Relaxed surfaces of HfSc2S4 (C2/m)

Miller indices refer to the conventional cell with roughly a = 12.1 Å, b = 3.6 Å, c = 6.3 Å, beta = 100.0°. A slab's termination, or an adsorbate's site, needn't be the most stable one. Unless it was free, the lattice is the bulk crystal's, which may come from another functional.

A (31-1) slab (4 Hf, 16 S and 8 Sc atoms), relaxed in r2SCAN+rVV10:
28
Lattice="7.2888 0 0 3.5555 7.2131 0 0 0 22.7632" pbc="T T F"
S 1.655 1.893 7.092
S 5.473 1.832 7.386
S 5.309 5.399 7.433
S 9.153 5.429 7.447
Sc 7.264 3.707 7.622
Sc 3.577 3.493 7.703
Hf 7.298 0.105 7.764
Hf 5.546 1.748 9.955
S 3.703 0.045 10.077
S 7.25 3.633 10.079
Sc 9.078 5.445 10.097
Sc 5.437 5.485 10.065
S 0.116 0.076 10.172
S 3.644 3.558 10.166
S 5.465 1.9 12.598
S 8.994 5.382 12.591
Sc 0.032 0.013 12.666
S 1.859 1.825 12.684
S 5.407 5.413 12.686
Sc 7.228 7.187 12.698
Hf 3.563 3.711 12.808
Hf 9.1 5.353 14.999
Sc 1.845 1.751 15.141
Sc 5.532 1.965 15.061
S 7.245 0.03 15.317
S 3.8 0.059 15.33
S 3.636 3.626 15.377
S 7.454 3.565 15.672

A (001) slab (3 Hf, 12 S and 6 Sc atoms), relaxed in r2SCAN+rVV10:
21
Lattice="3.645 0 0 1.8225 6.0061 0 0 0 31.9629" pbc="T T F"
S 3.645 2.34 7.509
Sc 1.823 3.813 8.384
S 3.645 5.563 8.931
Hf 3.645 1.184 9.761
S 1.823 2.776 10.658
Sc 3.645 4.484 11.355
S 3.645 0.146 12.064
S 3.645 3.466 13.698
Sc 1.823 5.153 14.368
S 1.823 0.786 15.201
Hf 3.645 2.425 15.981
S 1.823 4.064 16.762
Sc 3.645 5.704 17.595
S 3.645 1.384 18.265
S 3.645 4.704 19.899
Sc 3.645 0.366 20.608
S 1.823 2.074 21.305
Hf 3.645 3.666 22.202
S 1.823 5.293 23.032
Sc 1.823 1.038 23.579
S 3.645 2.51 24.454

A (201) slab (4 Hf, 16 S and 8 Sc atoms), relaxed in r2SCAN+rVV10:
28
Lattice="3.645 0 0 1.8225 9.512 0 0 0 29.7173" pbc="T T F"
S 3.646 0.388 7.522
S 1.823 6.429 8.124
Sc 3.646 8.39 8.222
Hf 3.645 4.933 9.173
S 1.823 3.18 9.268
Sc 3.645 1.465 9.855
S 3.645 9.219 10.526
S 3.645 5.723 11.413
Sc 1.823 3.922 11.858
S 3.645 2.161 12.407
Hf 1.822 0.447 12.948
S 1.822 8.187 13.39
Sc 3.645 6.369 13.82
S 1.822 4.639 14.354
S 1.823 1.108 15.364
Sc 1.823 8.889 15.898
S 3.645 7.071 16.327
Hf 1.823 5.299 16.769
S 3.645 3.586 17.311
Sc 1.822 1.824 17.86
S 3.645 0.023 18.305
S 1.822 6.039 19.191
Sc 3.645 4.282 19.862
S 1.822 2.566 20.449
Hf 3.645 0.813 20.544
Sc 1.822 6.868 21.496
S 3.645 8.83 21.594
S 3.644 5.358 22.195

A (203) slab (6 Hf, 24 S and 12 Sc atoms), relaxed in r2SCAN+rVV10:
42
Lattice="3.645 0 0 1.8225 20.2038 0 0 0 25.5221" pbc="T T F"
S 1.823 12.339 7.504
S 1.823 15.855 7.756
Sc 3.645 14.025 7.894
S 1.823 19.259 7.981
Hf 3.645 17.499 8.426
Sc 1.823 0.824 8.835
S 3.645 2.485 8.79
S 3.645 6.532 9.23
Sc 1.823 8.202 9.614
S 3.645 10.06 9.641
Hf 1.823 11.872 9.979
S 3.645 13.659 10.372
Sc 1.823 15.522 10.486
S 3.645 17.34 10.787
S 1.823 0.643 11.278
Sc 3.645 2.486 11.334
S 1.823 4.297 11.533
Hf 3.645 6.086 11.707
S 1.823 7.887 12.081
Sc 3.645 9.738 12.274
S 1.823 11.519 12.475
S 1.823 15.182 13.047
Sc 3.645 16.962 13.248
S 1.823 18.813 13.442
Hf 1.823 0.411 13.815
S 3.645 2.2 13.989
Sc 1.823 4.01 14.188
S 3.645 5.853 14.244
S 3.645 9.361 14.735
Sc 1.823 11.178 15.036
S 3.645 13.041 15.15
Hf 1.823 14.829 15.543
S 3.645 16.64 15.881
Sc 1.823 18.498 15.908
S 3.645 20.168 16.292
S 1.823 4.012 16.732
Sc 3.645 5.673 16.687
Hf 3.645 9.201 17.096
S 1.823 7.442 17.541
Sc 3.645 12.675 17.628
S 1.823 10.845 17.766
S 1.823 14.362 18.019

A (101) slab (5 Hf, 20 S and 10 Sc atoms), relaxed in r2SCAN+rVV10:
35
Lattice="3.645 0 0 0 14.6035 0 0 0 25.2737" pbc="T T F"
S 0 14.559 7.115
S 0 3.473 7.428
S 0 11.162 7.353
S 0 7.646 7.561
Sc 1.823 1.822 7.676
Sc 1.823 9.365 7.73
Hf 1.823 12.876 7.805
Sc 0 3.814 9.942
S 1.823 5.652 9.972
S 1.823 1.95 10.118
Hf 0 7.471 10.063
Sc 0 11.197 10.102
S 1.823 9.316 10.233
S 1.823 13.034 10.171
Hf 1.823 2.012 12.637
S 0 3.81 12.568
Sc 1.823 5.646 12.611
S 0 7.445 12.584
S 0 0.215 12.705
S 0 11.183 12.69
Sc 1.823 12.982 12.662
S 1.823 9.312 15.041
S 1.823 5.594 15.103
S 1.823 2.074 15.156
Sc 0 7.431 15.172
Hf 0 11.157 15.211
Sc 0 0.21 15.332
S 1.823 12.976 15.302
Hf 1.823 5.752 17.469
Sc 1.823 9.263 17.544
Sc 1.823 2.203 17.598
S 0 10.981 17.713
S 0 0.551 17.846
S 0 7.466 17.921
S 0 4.068 18.159

A (312) slab (6 Hf, 24 S and 12 Sc atoms), relaxed in r2SCAN+rVV10:
42
Lattice="8.122 0 0 -4.0108 8.7692 0 0 0 28.7564" pbc="T T F"
S 6.954 1.099 7.487
Sc 4.78 1.475 8.484
S 2.264 1.075 8.898
S 4.689 3.723 9.385
Hf -0.231 0.921 9.708
Sc 2.382 3.351 10.279
S 5.551 0.312 10.503
S -0.179 3.126 10.721
Sc 3.097 0.176 11.197
S 2.221 5.623 11.264
Hf 5.51 2.684 11.597
S -3.361 8.363 11.655
Sc -0.076 5.204 12.164
S 3.126 2.264 12.436
S 5.548 5.004 12.663
Sc 0.611 1.873 12.952
S -0.166 7.549 13.158
Hf 3.159 4.576 13.381
S 6.317 1.574 13.686
Sc -2.605 7.275 13.841
S 0.714 4.161 14.277
S 2.99 6.919 14.479
Sc 6.309 3.805 14.916
S 1.397 0.737 15.07
Hf 0.545 6.504 15.375
S 3.869 3.531 15.598
Sc 7.104 0.438 15.804
S -1.845 6.076 16.093
S 4.588 0.047 16.32
Sc 3.779 5.876 16.593
S -1.057 2.717 17.101
Hf -1.806 8.396 17.159
S 1.482 5.457 17.492
Sc 4.618 2.135 17.559
S 3.882 7.954 18.036
S 2.163 1.999 18.253
Sc 1.321 7.729 18.477
Hf -0.177 1.39 19.049
S -0.985 7.357 19.371
S 5.45 1.235 19.858
Sc 2.934 0.836 20.273
S 0.761 1.212 21.269

A (20-3) slab (5 Hf, 20 S and 10 Sc atoms), relaxed in r2SCAN+rVV10:
35
Lattice="3.645 0 0 1.8225 17.9109 0 0 0 26.8741" pbc="T T F"
S 1.821 7.433 7.527
S 3.644 4.17 8.152
Sc 3.645 8.55 8.836
Hf 1.822 5.616 9.236
S 3.644 13.161 9.604
S 1.822 10.015 9.967
Sc 3.646 2.821 10.206
S 3.645 6.816 10.627
Sc 1.822 14.26 10.94
S 1.823 4 11.285
Hf 3.645 11.29 11.302
S 3.644 0.79 11.61
Sc 1.822 8.137 11.883
S 3.645 15.713 12.049
S 1.822 12.478 12.669
Sc 1.823 2.049 12.992
S 3.646 9.483 13.093
Hf 1.823 16.906 13.437
S 1.822 6.419 13.781
Sc 3.645 13.853 13.882
S 3.645 3.424 14.205
S 1.823 0.188 14.825
Sc 3.645 7.765 14.991
S 1.823 15.112 15.264
Hf 1.823 4.612 15.572
S 3.645 11.902 15.589
Sc 3.645 1.641 15.935
S 1.822 9.085 16.247
Sc 1.822 13.081 16.669
S 3.646 5.887 16.907
S 1.823 2.741 17.27
Hf 3.645 10.286 17.638
Sc 1.823 7.352 18.038
S 1.823 11.731 18.722
S 3.646 8.468 19.347
